Relaxed crystal structures

CuFe2O4 (Imma), relaxed in r2SCAN+rVV10:
{"group": "Imma", "cell": {"a": 5.863, "b": 5.769, "c": 8.787}, "sites": [["Fe", "4e", 0, 0.25, 0.8902], ["Cu", "4b", 0, 0, 0.5], ["Fe", "4c", 0.25, 0.25, 0.25], ["O", "8h", 0, 0.4872, 0.2392], ["O", "8i", 0.2298, 0.25, 0.4851]]}

Fe3GeO6 (R3), relaxed in r2SCAN+rVV10:
{"group": "R3", "cell": {"a": 5.038, "c": 13.474}, "sites": [["Ge", "3a", 0, 0, 0.158], ["Fe", "3a", 0, 0, 0.3651], ["Fe", "3a", 0, 0, 0.6537], ["Fe", "3a", 0, 0, 0.8583], ["O", "9b", 0.2945, -0.0007, 0.2524], ["O", "9b", 0.666, 0.9758, 0.7577]]}

CuFe3O5 (C2/m), relaxed in r2SCAN+rVV10:
{"group": "C2/m", "cell": {"a": 22.079, "b": 3.022, "c": 5.969, "beta": 91.13}, "sites": [["Fe", "4i", 0.3084, 0, 0.9441], ["Fe", "4i", 0.9142, 0, 0.7253], ["Fe", "4i", 0.5507, 0, 0.7631], ["Cu", "4i", 0.2037, 0, 0.5571], ["O", "4i", 0.5866, 0, 0.4891], ["O", "4i", 0.1763, 0, 0.2685], ["O", "4i", 0.7837, 0, 0.1422], ["O", "4i", 0.4014, 0, 0.976], ["O", "4i", -0.0001, 0, 0.7658]]}

CuFe2O4 (P21/m), relaxed in r2SCAN+rVV10:
{"group": "P2_1/m", "cell": {"a": 3.064, "b": 5.908, "c": 8.152, "beta": 87.67}, "sites": [["Cu", "2a", 0, 0, 0], ["Fe", "2e", 0.5253, 0.25, 0.2625], ["Fe", "2e", -0.0209, 0.25, 0.6321], ["O", "2e", 0.5976, 0.25, 0.0228], ["O", "2e", 0.494, 0.25, 0.4975], ["O", "4f", 0.0257, 0.017, 0.2487]]}

CuMn2O4 (Imma), relaxed in r2SCAN+rVV10:
{"group": "Imma", "cell": {"a": 5.735, "b": 5.66, "c": 9.048}, "sites": [["Mn", "4e", 0, 0.25, 0.8986], ["Cu", "4b", 0, 0, 0.5], ["Mn", "4c", 0.25, 0.25, 0.25], ["O", "8h", 0, 0.4752, 0.2402], ["O", "8i", 0.2293, 0.25, 0.4627]]}

CuFe2O4 (C2/c), relaxed in r2SCAN+rVV10:
{"group": "I2/a", "cell": {"a": 5.953, "b": 8.119, "c": 5.992, "beta": 93.95}, "sites": [["Fe", "4e", 0.25, 0.8728, 0], ["Cu", "4b", 0, 0.5, 0], ["Fe", "4d", 0.25, 0.25, 0.25], ["O", "8f", 0.4863, 0.2575, 0.008], ["O", "8f", 0.2262, 0.49, 0.253]]}
